Relaxed structures from a DFT study of antisite disorder in TiAl (P4/mmm); long-range order parameter 0.75, where 1 is ordered and 0 random

They can include metastable forms, forms that only their symmetry keeps from distorting, and reference structures, such as a clean host or a free molecule. Many lattices were held, and may come from another functional. Learned potentials proposed many of the starting structures, and made any amorphous part.

A periodic cell (102 Al and 102 Ti atoms), relaxed in PBEsol with the lattice free:
204
Lattice="-0.0183 11.2319 -8.043 -14.0526 -2.7759 -4.0089 -5.6637 8.4508 12.0888" pbc="T T T"
Al -14.061 8.452 -12.031
Ti -12.679 7.051 -9.959
Ti -9.863 9.824 -9.966
Ti -12.668 9.86 -10.012
Al -2.836 11.209 -8.062
Al -14.07 5.646 -8.025
Al -11.233 5.623 -8.013
Al -11.267 8.436 -8.018
Al -8.434 8.424 -8.038
Al -14.079 8.47 -8.014
Al -5.654 8.457 -8.035
Al -5.652 11.235 -8.043
Al -11.284 11.253 -8.032
Al -8.439 11.256 -8.026
Ti -12.619 4.211 -6.099
Ti -9.83 7.037 -6.058
Ti -6.999 6.979 -6.053
Al -7.045 4.25 -6.012
Ti -15.5 7.04 -5.989
Ti -12.676 7.025 -5.993
Ti -4.228 7.061 -5.991
Ti -15.467 9.845 -6.026
Ti -9.857 9.839 -6.023
Ti -7.052 9.842 -6.004
Ti -4.244 9.828 -6.026
Ti -1.422 9.835 -6.044
Ti -12.68 9.858 -6.035
Ti -9.851 12.616 -5.999
Ti -4.24 12.6 -6.031
Ti -1.436 12.626 -5.994
Ti -15.486 12.677 -5.985
Ti -12.7 1.439 -5.918
Ti -9.77 4.223 -5.935
Al -14.064 0.027 -3.97
Al -11.267 0.01 -3.979
Al -14.065 2.825 -4.018
Al -11.241 2.815 -4.029
Al -8.438 2.801 -3.994
Al -5.61 2.826 -3.992
Al -14.054 5.611 -4.042
Al -11.23 5.631 -4.05
Al -5.631 5.646 -3.974
Al -2.833 5.613 -4.025
Al -8.437 5.662 -3.967
Al -14.073 8.445 -3.992
Al -11.242 8.431 -4.018
Al -8.44 8.428 -4.017
Al -5.65 8.429 -3.998
Al -2.825 8.433 -4.001
Al -8.443 11.244 -4.007
Al -5.652 11.234 -4.019
Al -2.833 11.227 -4.006
Al -16.921 11.287 -4.022
Al -14.056 11.263 -4.026
Al -11.272 11.251 -4.003
Al -8.451 14.04 -3.998
Al -5.637 14.04 -3.994
Al -2.865 14.036 -3.995
Al -11.253 14.068 -3.992
Ti -1.428 4.182 -2.052
Ti -12.644 6.961 -2.076
Ti -15.509 12.724 -2.113
Ti -9.836 1.355 -2.021
Ti -4.185 1.394 -2.016
Ti -12.647 1.513 -1.964
Ti -7.008 1.451 -2.012
Ti -15.358 4.205 -2.003
Al -12.627 4.241 -1.964
Ti -9.892 4.2 -2.022
Ti -7.065 4.239 -1.968
Ti -4.235 4.221 -2.006
Ti -15.445 7.025 -2.004
Ti -1.383 6.994 -2.018
Ti -12.681 9.799 -1.979
Ti -4.244 9.839 -1.995
Ti -15.489 9.915 -2.005
Ti -9.865 9.866 -2.013
Ti -7.049 9.855 -1.962
Ti -4.243 12.582 -2.004
Ti -7.036 12.678 -2.013
Ti -12.685 15.449 -1.994
Ti -15.51 1.414 -1.908
Ti -7.032 7.04 -1.925
Ti -9.86 7.064 -1.935
Ti -4.193 7.067 -1.938
Ti -12.696 12.637 -1.941
Ti -9.881 12.627 -1.946
Ti -4.347 15.421 -1.949
Ti -16.953 11.204 -0.062
Ti -14.118 0.118 0.027
Al -8.448 2.82 -0.016
Al -5.618 2.813 -0.006
Al -2.826 2.809 0.013
Al -11.242 5.629 0.039
Al -5.607 5.612 0.007
Al -2.814 5.6 0.029
Al -14.034 5.659 0.025
Ti -8.425 5.657 -0.009
Ti -16.865 5.771 0.037
Ti -5.697 8.373 0.042
Al -2.809 8.406 0.016
Al -16.931 8.47 0.02
Ti -14.264 8.504 0.003
Al -11.318 8.465 0.007
Al -8.487 8.464 0.042
Al -11.305 11.241 0.033
Al -5.663 11.241 -0.005
Al -2.827 11.238 -0.01
Al -14.141 11.253 -0.011
Al -8.467 11.269 0.043
Al -5.687 14.046 -0.015
Al -16.939 14.059 -0.001
Al -14.119 14.108 -0.021
Ti -11.316 14.093 0.035
Al -8.479 14.07 -0.008
Ti -11.307 16.829 -0.048
Al -11.217 2.829 0.051
Al -14.032 2.883 0.081
Al -16.956 16.886 0.089
Al -14.124 16.87 0.05
Ti -12.789 12.664 1.948
Ti -12.63 1.437 1.988
Ti -7.024 1.458 2.039
Ti -9.782 4.213 2.024
Al -7.036 4.225 2.016
Ti -4.273 4.193 2.05
Ti -7.09 6.983 1.988
Ti -15.433 7.096 1.967
Al -12.693 7.077 2.032
Ti -4.155 7.05 2.035
Al -4.23 9.822 2.01
Al -18.333 9.898 2.002
Ti -15.562 9.947 2.049
Ti -6.992 9.851 1.971
Ti -18.293 12.675 2.012
Al -15.56 12.677 1.975
Ti -9.95 12.719 2.006
Al -4.278 12.685 1.995
Ti -15.549 15.441 2.023
Ti -12.668 15.488 2.016
Al -9.906 15.496 2.012
Al -7.064 15.509 2.015
Ti -4.299 15.518 1.989
Ti -9.925 18.249 2
Ti -15.426 4.316 2.051
Ti -12.581 4.308 2.148
Ti -9.937 7.059 2.076
Ti -12.68 9.815 2.059
Ti -9.84 9.884 2.11
Ti -7.063 12.738 2.063
Ti -16.888 2.873 3.986
Al -14.06 2.873 4.047
Al -16.903 5.676 3.971
Al -5.624 5.651 4.041
Al -8.459 8.447 4.017
Al -16.924 8.494 4.04
Al -5.643 8.477 4.004
Al -14.114 11.289 4.047
Al -11.288 11.276 4.022
Al -8.442 11.324 4.007
Ti -5.603 11.285 3.973
Al -14.121 14.066 4.032
Al -11.314 14.065 4.019
Ti -2.755 5.647 4.067
Al -14.089 5.693 4.073
Ti -11.295 5.723 4.137
Al -8.48 5.676 4.051
Ti -11.289 8.448 4.099
Al -14.104 8.509 4.055
Al -16.905 11.279 4.11
Al -8.502 14.085 4.085
Al -5.706 14.106 4.072
Al -8.493 16.884 4.064
Al -5.672 16.887 4.096
Ti -9.798 4.214 6.007
Ti -7.077 4.247 6.03
Al -18.305 4.279 6.037
Ti -18.286 7.058 6.036
Ti -4.219 7.05 5.957
Ti -15.558 9.811 6.05
Ti -9.795 9.894 6.016
Al -7.025 9.88 5.999
Ti -7.055 12.623 6.021
Ti -15.589 4.309 6.052
Al -15.559 7.059 6.062
Ti -12.81 7.117 6.126
Ti -9.889 7.064 6.065
Ti -7.043 7.105 6.07
Ti -4.294 9.891 6.118
Ti -12.667 9.984 6.058
Ti -9.99 12.726 6.071
Ti -7.129 15.504 6.121
Al -8.471 5.675 8.028
Al -5.656 5.663 8.003
Al -11.281 8.465 8.046
Al -14.132 8.486 8.076
Al -8.467 8.457 8.091
Al -5.666 8.464 8.065
Al -8.482 11.259 8.063
Al -5.674 11.267 8.122
Al -5.668 14.046 8.064
Ti -12.732 7.095 10.016
Ti -7 7.045 10.063
Ti -7.076 9.865 10.155

A periodic cell (102 Al and 102 Ti atoms), relaxed in PBEsol with the lattice free:
204
Lattice="0.0105 8.4191 -12.074 -14.0663 -2.829 -4.0282 -5.61 11.2307 8.0577" pbc="T T T"
Ti -12.622 7.011 -14.08
Ti -9.769 6.973 -14.096
Al -14.059 5.583 -12.054
Ti -11.228 5.582 -12.065
Al -14.063 8.39 -12.062
Al -11.224 8.401 -12.081
Al -2.811 8.406 -12.084
Al -5.609 8.457 -12.052
Al -8.416 5.614 -12.041
Al -8.409 8.427 -12.048
Ti -9.825 4.126 -10.081
Ti -12.676 4.224 -10.055
Ti -7.018 4.245 -10.074
Ti -12.614 7.007 -10.067
Ti -9.787 6.992 -10.1
Ti -7.045 9.903 -10.102
Ti -12.591 12.699 -10.072
Ti -15.452 6.958 -9.985
Al -4.209 7.04 -10.039
Ti -1.481 6.971 -10.042
Ti -6.931 7.052 -9.986
Ti -15.488 9.791 -10.045
Ti -9.856 9.801 -10.05
Ti -4.145 9.806 -10.008
Ti -1.362 9.782 -10.047
Ti -12.656 9.867 -10.028
Ti -15.447 12.616 -10.031
Al -14.046 -0.006 -8.062
Al -14.05 2.76 -8.058
Al -11.262 2.794 -8.061
Al -11.242 5.598 -8.051
Al -8.422 5.619 -8.065
Al -8.412 8.448 -8.062
Ti -14.121 11.175 -8.056
Al -11.237 11.262 -8.059
Al -16.872 14.039 -8.076
Al -8.414 14.025 -8.076
Al -8.44 2.81 -8.041
Ti -14.091 5.606 -8.048
Al -5.606 5.619 -8.014
Al -2.805 5.591 -8.018
Ti -16.83 8.443 -8.024
Al -14.04 8.408 -8.039
Al -11.235 8.415 -8.048
Al -2.788 8.41 -8.024
Al -5.623 8.461 -8.032
Al -16.889 11.223 -8.043
Al -8.425 11.229 -8.032
Al -5.624 11.225 -8.017
Al -2.793 11.199 -8.011
Al -5.622 14.017 -8.04
Al -2.808 14.023 -8.01
Al -14.02 14.054 -8.039
Al -11.202 14.05 -8.035
Ti -7.098 1.412 -6.062
Ti -15.465 4.176 -6.097
Ti -7.029 4.229 -6.079
Ti -15.487 6.974 -6.096
Ti -7.013 7.038 -6.066
Ti -4.199 9.789 -6.059
Ti -12.631 9.851 -6.078
Ti -15.423 12.609 -6.122
Ti -12.626 12.667 -6.051
Ti -9.767 15.479 -6.071
Al -12.681 1.372 -5.995
Ti -9.969 1.406 -5.992
Ti -12.651 4.166 -6.016
Ti -9.794 4.214 -6.013
Al -1.358 4.163 -6.034
Ti -4.168 4.274 -6.008
Ti -12.635 6.972 -6.009
Ti -9.815 7.026 -6.015
Ti -1.446 6.973 -6.025
Ti -4.243 7.052 -5.989
Ti -15.478 9.824 -6.025
Ti -9.839 9.819 -6.022
Ti -7.051 9.857 -6.002
Ti -18.254 12.646 -6.027
Ti -9.795 12.621 -6.016
Ti -7.003 12.698 -6.012
Ti -15.458 15.392 -6.035
Al -7.008 15.41 -5.995
Ti -4.28 15.442 -6.013
Ti -18.279 15.451 -5.992
Ti -12.615 15.539 -6.019
Ti -4.229 12.587 -5.948
Al -8.428 0.021 -4.058
Ti -2.774 2.732 -4.067
Al -5.613 2.784 -4.075
Al -11.252 8.415 -4.057
Al -14.036 11.233 -4.067
Ti -11.174 -0.059 -3.992
Al -14.056 -0.047 -3.979
Al -14.082 2.791 -3.98
Al -11.248 2.79 -3.986
Al -8.435 2.788 -4.043
Al -16.853 5.564 -3.988
Al -14.075 5.564 -4.046
Ti -11.227 5.568 -4.035
Al -8.419 5.614 -4.04
Al -5.635 5.625 -4.044
Al -2.802 5.584 -3.997
Al -16.869 8.388 -4.016
Al -14.069 8.425 -4.047
Al -8.407 8.409 -4.003
Al -5.617 8.419 -4.005
Al -2.826 8.413 -4.021
Al -16.878 11.226 -4.045
Al -8.41 11.246 -4.027
Al -5.605 11.182 -4.019
Al -11.245 11.253 -4.007
Al -16.846 14.028 -4.046
Al -14.023 14.045 -4.045
Al -8.411 14.05 -3.998
Ti -5.581 13.97 -4.001
Al -11.208 14.075 -4.023
Al -8.426 16.83 -4.004
Al -5.623 16.828 -3.984
Al -11.23 16.877 -4.009
Al -5.613 19.618 -4.026
Ti -12.675 6.981 -2.155
Ti -9.908 1.394 -2.061
Ti -4.172 1.369 -2.089
Ti -4.239 4.185 -2.1
Ti -9.853 9.818 -2.052
Ti -15.474 9.89 -2.072
Ti -18.177 12.65 -2.058
Al -7.043 -1.364 -2.025
Ti -1.382 1.342 -2.032
Ti -15.544 1.371 -2.008
Ti -12.711 1.4 -1.954
Ti -7.056 1.437 -2.001
Ti -15.463 4.203 -1.961
Ti -12.618 4.205 -2.027
Ti -9.721 4.183 -1.996
Al -6.992 4.191 -2.034
Ti -15.424 7.023 -1.976
Ti -9.903 7.025 -2.046
Ti -7.02 6.958 -1.954
Ti -4.189 7.008 -1.99
Ti -18.291 9.794 -1.992
Ti -12.657 9.789 -1.998
Ti -6.985 9.819 -1.973
Ti -4.173 9.779 -1.986
Al -15.441 12.62 -2.027
Ti -12.706 12.624 -2.006
Al -7.029 12.623 -1.953
Ti -4.281 12.585 -2.005
Ti -9.817 12.682 -1.966
Ti -6.999 15.319 -1.967
Ti -9.805 15.528 -1.963
Ti -1.392 4.182 -1.947
Al -11.256 8.396 -0.069
Al -14.065 2.81 0.027
Al -11.235 2.799 0.004
Al -8.451 2.771 -0.018
Al -5.561 2.763 -0.03
Al -2.807 2.758 -0.017
Al -16.86 5.58 0.026
Al -14.029 5.609 -0.012
Al -11.226 5.62 -0.032
Al -8.466 5.637 -0.01
Al -5.561 5.571 -0.028
Al -2.804 5.595 -0.006
Al -16.878 8.434 0.003
Al -14.068 8.442 -0.03
Al -5.617 8.366 0.024
Ti -8.485 8.451 -0.039
Al -16.86 11.215 -0.022
Al -14.041 11.223 0.021
Ti -11.151 11.205 -0.043
Al -8.419 11.195 -0.011
Al -11.243 14.034 -0.001
Al -5.609 14.034 0.032
Al -5.602 16.844 0.004
Al -5.59 11.163 0.052
Ti -8.473 14 0.094
Ti -7.041 6.919 1.907
Ti -18.303 7.037 1.945
Ti -12.598 9.768 1.949
Ti -9.746 4.176 1.96
Al -7.009 4.199 1.97
Al -4.212 4.158 2.027
Ti -4.183 6.908 2.04
Ti -15.377 7.02 2.017
Al -12.641 7.039 2.029
Ti -9.881 7.036 2.015
Ti -7.049 9.735 2.019
Al -9.842 9.797 1.991
Ti -18.266 9.857 2.046
Ti -9.871 12.576 1.992
Al -7.034 12.569 2.002
Ti -15.434 9.849 2.059
Ti -4.156 9.78 2.076
Al -16.858 8.399 4.033
Al -11.259 8.439 4.047
Al -8.444 8.397 3.998
Al -5.627 8.408 3.992
Ti -14.067 8.463 4.007
Al -11.269 11.227 4
Al -8.454 11.176 4.043
Ti -5.67 11.276 4
Ti -7.095 9.723 6.015
Ti -9.931 9.835 6.07

A periodic cell (102 Al and 102 Ti atoms), relaxed in PBEsol with the lattice free:
204
Lattice="11.2428 8.4405 -4.0239 -5.598 11.232 8.067 8.4184 -2.7876 12.087" pbc="T T T"
Ti 9.872 9.779 -2.061
Ti 9.803 6.946 -1.989
Al 8.447 11.208 -0.053
Al 2.81 2.815 0.003
Al 8.41 5.634 0.025
Al 5.58 5.659 -0.031
Al 11.217 8.421 -0.008
Ti 5.579 8.471 0.03
Al 8.415 8.452 -0.029
Ti 12.652 9.852 1.928
Ti 9.774 12.654 1.922
Ti 4.219 1.414 1.999
Al 1.407 4.216 2.013
Ti 7.006 4.291 2.018
Ti 1.368 6.929 2.005
Al 4.162 7.016 2.014
Ti 9.769 7.03 2.026
Al 7.002 7.073 2
Ti 4.161 9.848 2.019
Ti 7.092 9.848 2.008
Al 7.016 12.679 1.994
Al 7.057 15.487 2.03
Ti 1.422 1.482 2.096
Ti 4.133 4.237 2.07
Ti 9.81 4.21 2.065
Ti 12.632 7.118 2.118
Ti 9.867 9.843 2.054
Al 2.819 0.005 4.035
Al -0.026 2.809 4.021
Al 8.412 2.826 4.037
Al 8.394 5.633 4.043
Al 11.208 5.635 4.032
Al 14.054 5.649 4.027
Al 0.015 8.419 4.049
Al 2.783 8.444 4.028
Al 5.593 8.462 4.027
Al 11.224 8.472 4.043
Ti 2.843 11.251 4.048
Al 8.417 11.267 4.035
Al 11.2 11.253 4.011
Al 2.817 2.837 4.055
Al 5.592 2.851 4.052
Al -0.019 5.644 4.07
Al 2.793 5.66 4.102
Al 5.592 5.652 4.071
Al 8.429 8.454 4.051
Ti 14.09 8.46 4.066
Al 5.626 11.274 4.059
Al 2.863 14.05 4.052
Al 5.649 14.057 4.121
Al 8.425 14.066 4.085
Al 5.642 16.843 4.053
Al 5.668 19.644 4.067
Ti 12.617 7.068 5.947
Ti 9.817 4.195 6.035
Ti 12.621 4.246 6.018
Ti 1.365 7.012 6.041
Ti 9.775 7.001 6.012
Ti 15.479 6.99 6.048
Ti -1.329 9.836 6.036
Ti 6.975 9.826 6.042
Ti 1.505 9.889 6.037
Al 12.618 9.857 6.025
Ti -1.461 12.641 6.042
Ti 1.369 12.677 5.998
Ti 9.821 15.438 6.05
Ti 7.06 18.309 6.017
Ti 4.217 -1.39 6.07
Ti 4.209 1.407 6.135
Ti 7.011 1.441 6.051
Ti 1.314 4.188 6.13
Ti 7.025 4.229 6.095
Ti 4.167 4.265 6.068
Ti -1.472 7.048 6.135
Ti 7.024 7.047 6.072
Ti 4.23 7.143 6.114
Al 4.228 9.889 6.077
Ti 9.814 9.893 6.08
Ti 4.249 12.655 6.124
Ti 7.121 12.67 6.128
Al 9.864 12.665 6.108
Ti 12.552 12.665 6.085
Al 4.228 15.433 6.115
Ti 1.487 15.491 6.069
Ti 6.954 15.503 6.162
Al 8.424 -0.024 8.023
Al 14.056 2.833 8.029
Ti 2.794 5.636 8.047
Al 11.217 5.634 8.018
Al 5.607 5.663 8.041
Al 14.04 5.678 8.006
Al 11.227 8.41 8.02
Ti 14.031 8.556 7.982
Al 5.652 -0.003 8.077
Al 2.762 2.841 8.071
Ti 5.517 2.842 8.115
Al 8.403 2.799 8.056
Al 11.235 2.821 8.056
Ti -0.001 5.626 8.056
Al 8.445 5.635 8.058
Al 16.873 5.622 8.058
Al 0.017 8.432 8.071
Al 8.448 8.438 8.065
Al 16.87 8.428 8.059
Al -2.793 8.452 8.109
Al 2.811 8.462 8.082
Al 5.654 8.477 8.092
Al -2.771 11.24 8.097
Al 8.467 11.232 8.102
Ti 11.339 11.158 8.107
Al 0.018 11.257 8.066
Al 2.804 11.279 8.091
Al 5.658 11.253 8.094
Ti 14.046 11.298 8.059
Al 2.806 14.05 8.105
Ti 5.659 14.044 8.105
Al 11.264 14.047 8.107
Al 0.009 14.081 8.076
Al 8.448 14.085 8.126
Al 5.639 16.888 8.134
Al 8.436 16.896 8.088
Ti 9.846 1.28 9.973
Ti 4.217 1.375 10.049
Ti 7.025 4.236 9.981
Ti 15.436 4.226 10.032
Ti 12.651 4.296 10.042
Al 12.65 7.035 10.031
Ti 4.227 7.131 10.012
Ti 12.632 9.796 10.041
Ti 15.469 9.877 10.01
Ti 4.217 12.634 10.033
Ti 7.139 -1.453 10.08
Ti 7.07 1.413 10.083
Ti 12.648 1.434 10.052
Ti 9.831 4.165 10.107
Ti 4.215 4.349 10.074
Ti 7.068 7.04 10.107
Ti 9.874 6.995 10.106
Ti 15.384 7.04 10.051
Ti 1.411 7.07 10.062
Ti -1.356 9.844 10.13
Ti 7.02 9.811 10.096
Ti 9.839 9.848 10.05
Ti 1.445 9.882 10.086
Ti 1.394 12.68 10.129
Ti 7.056 12.673 10.082
Ti 12.684 12.675 10.084
Ti 7.031 15.485 10.11
Ti 9.876 15.456 10.134
Ti 4.235 9.865 10.187
Ti 9.866 12.661 10.172
Ti 5.556 2.781 11.971
Al 8.423 2.777 12.022
Al 11.223 2.802 12.032
Al 5.641 5.644 12.047
Al 14.098 11.257 11.995
Al 8.441 -0.006 12.093
Al 8.477 5.61 12.069
Ti 11.312 5.613 12.103
Al 2.814 5.657 12.081
Al 0.012 8.432 12.1
Al 2.815 8.436 12.097
Al 5.654 8.417 12.104
Al 8.458 8.442 12.104
Al 11.224 8.409 12.091
Al 14.051 8.445 12.069
Al 8.452 11.242 12.121
Al 11.284 11.226 12.083
Al 0.018 11.259 12.116
Al 2.815 11.281 12.11
Al 5.656 11.27 12.111
Al 5.637 14.045 12.095
Ti 8.457 14.064 12.102
Al 11.295 14.06 12.11
Al 14.091 14.08 12.08
Al 11.296 16.872 12.106
Al 7.035 4.196 14.019
Ti 4.317 4.276 14.015
Ti 4.239 9.839 14.019
Ti 12.779 12.574 14.044
Ti 7.075 1.452 14.101
Ti 7.035 6.957 14.077
Ti 9.826 7.044 14.103
Ti 1.421 7.07 14.093
Ti 1.454 9.833 14.121
Ti 7.039 9.816 14.113
Al 12.649 9.842 14.12
Ti 7.057 12.676 14.091
Ti 9.894 12.671 14.064
Ti 12.651 15.423 14.147
Ti 9.851 15.453 14.055
Ti 4.226 7.071 14.15
Ti 9.904 9.848 14.172
Ti 4.225 12.625 14.162
Al 5.611 2.855 16.068
Al 5.648 5.632 16.124
Al 2.844 8.413 16.114
Al 5.658 8.42 16.096
Al 8.453 8.437 16.115
Al 5.66 11.218 16.075
Al 8.447 11.273 16.11
Al 11.283 14.02 16.092
Al 4.249 9.806 18.128
Ti 4.255 7.068 18.154
